Relaxed point defects in Bi3PdGe2O11 (Pnnn)

Each is one defect in a periodic cell, named by the atoms that it adds and removes. Nearby atoms may have rearranged, and its site needn't be the most stable one. Unless it was free, the lattice is the bulk crystal's, which may come from another functional.

One O vacancy (Bi12Ge8O43Pd4, net moment 1 μB), relaxed in r2SCAN:
67
Lattice="0 0 -9.1543 0 -9.1866 0 -9.2937 0 0" pbc="T T T"
Bi -4.585 -4.582 -9.14
Bi -0.062 -0.012 -9.14
O -8.446 -2.266 -8.827
O -5.495 -2.328 -8.827
O -2.293 -8.838 -8.305
Ge -2.323 -6.89 -8.295
O -2.354 -4.942 -8.305
O -2.323 -2.297 -8.109
Bi -5.61 -8.126 -7.989
Bi -8.331 -5.654 -7.989
O -7.895 -7.828 -7.824
O -6.046 -5.952 -7.824
O -3.598 -6.895 -6.894
O -1.048 -6.885 -6.894
O -4.254 -3.82 -6.884
Ge -2.328 -3.717 -6.857
Ge -2.319 -0.876 -6.857
O -0.393 -0.773 -6.884
O -0.391 -3.838 -6.808
O -6.951 -3.661 -6.834
Pd -8.408 -2.312 -6.838
Pd -5.532 -2.281 -6.838
O -6.99 -0.932 -6.834
O -4.256 -0.755 -6.808
O -6.023 -7.806 -5.804
O -7.917 -5.974 -5.804
Bi -8.27 -8.265 -5.724
Bi -5.67 -5.515 -5.724
O -2.323 -2.297 -5.62
Ge -2.323 -6.89 -5.494
O -2.351 -8.821 -5.431
O -2.296 -4.959 -5.431
O -8.433 -2.346 -4.849
O -5.507 -2.247 -4.849
Bi -4.6 -9.17 -4.566
Bi -0.047 -4.61 -4.566
O -3.787 -6.935 -4.299
O -0.86 -6.845 -4.299
O -7.004 -4.27 -3.745
Ge -6.97 -2.297 -3.652
O -6.936 -0.324 -3.745
Bi -3.579 -3.541 -3.553
Bi -1.068 -1.052 -3.553
O -1.357 -3.261 -3.236
O -3.29 -1.333 -3.236
O -5.09 -8.386 -2.452
O -8.85 -5.394 -2.452
O -8.87 -8.443 -2.368
O -5.071 -5.336 -2.368
O -2.325 -8.228 -2.28
Pd -3.775 -6.884 -2.313
Pd -0.872 -6.896 -2.313
O -2.322 -5.552 -2.28
O -8.22 -2.277 -2.262
O -5.721 -2.316 -2.262
Ge -6.992 -8.527 -2.205
Ge -6.948 -5.253 -2.205
O -6.97 -6.89 -1.451
O -3.26 -3.232 -1.354
O -1.387 -1.361 -1.354
Bi -1.072 -3.529 -1.014
Bi -3.574 -1.065 -1.014
O -6.998 -4.222 -0.761
Ge -6.97 -2.297 -0.842
O -6.942 -0.371 -0.761
O -3.802 -6.879 -0.315
O -0.844 -6.901 -0.315
